Relaxed structures from a DFT study of HBr adsorbed on bare Pd(111)

They can include metastable forms and reference structures, such as a clean host or a free molecule. Learned potentials proposed many of the starting structures, and made any amorphous part.

A slab (BrHPd64), relaxed in RPBE with the first 32 atoms held:
66
Lattice="11.2557 0 0 -5.6278 9.7477 0 0 0 24.5496" pbc="T T F"
Pd 0 1.625 5.114
Pd 2.814 1.625 5.114
Pd 5.629 1.625 5.114
Pd 8.443 1.625 5.114
Pd -1.406 4.062 5.114
Pd 1.407 4.062 5.114
Pd 4.221 4.062 5.114
Pd 7.036 4.062 5.114
Pd -2.814 6.5 5.114
Pd 0 6.5 5.114
Pd 2.814 6.5 5.114
Pd 5.629 6.5 5.114
Pd -4.221 8.936 5.114
Pd -1.407 8.936 5.114
Pd 1.407 8.936 5.114
Pd 4.221 8.936 5.114
Pd 1.407 0.812 7.412
Pd 4.221 0.812 7.412
Pd 7.035 0.812 7.412
Pd 9.85 0.812 7.412
Pd 0 3.25 7.412
Pd 2.814 3.25 7.412
Pd 5.629 3.25 7.412
Pd 8.443 3.25 7.412
Pd -1.407 5.686 7.412
Pd 1.406 5.686 7.412
Pd 4.221 5.686 7.412
Pd 7.035 5.686 7.412
Pd -2.814 8.124 7.412
Pd 0 8.124 7.412
Pd 2.814 8.124 7.412
Pd 5.629 8.124 7.412
Pd 2.812 0.002 9.699
Pd 5.629 0 9.703
Pd 8.439 0.002 9.701
Pd 11.247 0.001 9.693
Pd -1.409 2.439 9.682
Pd 1.423 2.428 9.715
Pd 4.219 2.438 9.699
Pd 7.015 2.429 9.714
Pd -2.815 4.875 9.681
Pd -0.003 4.875 9.682
Pd 2.809 4.882 9.692
Pd 5.627 4.876 9.684
Pd -1.409 7.333 9.714
Pd 1.404 7.312 9.701
Pd 4.217 7.313 9.697
Pd 7.033 7.311 9.684
Pd -0.026 1.63 11.99
Pd 2.75 1.662 12.022
Pd 5.685 1.666 12.023
Pd 8.463 1.651 11.994
Pd -1.405 4.061 11.991
Pd 1.389 4.082 11.99
Pd 4.222 4.095 11.979
Pd 7.051 4.083 11.987
Pd -2.824 6.475 11.987
Pd -0.012 6.468 11.994
Pd 2.816 6.482 12.03
Pd 5.64 6.492 11.989
Pd -4.249 8.918 11.979
Pd -1.414 8.866 12.023
Pd 1.404 8.938 12.026
Pd 4.236 8.943 12.031
H 2.811 8.125 12.808
Br 4.216 0.816 13.987
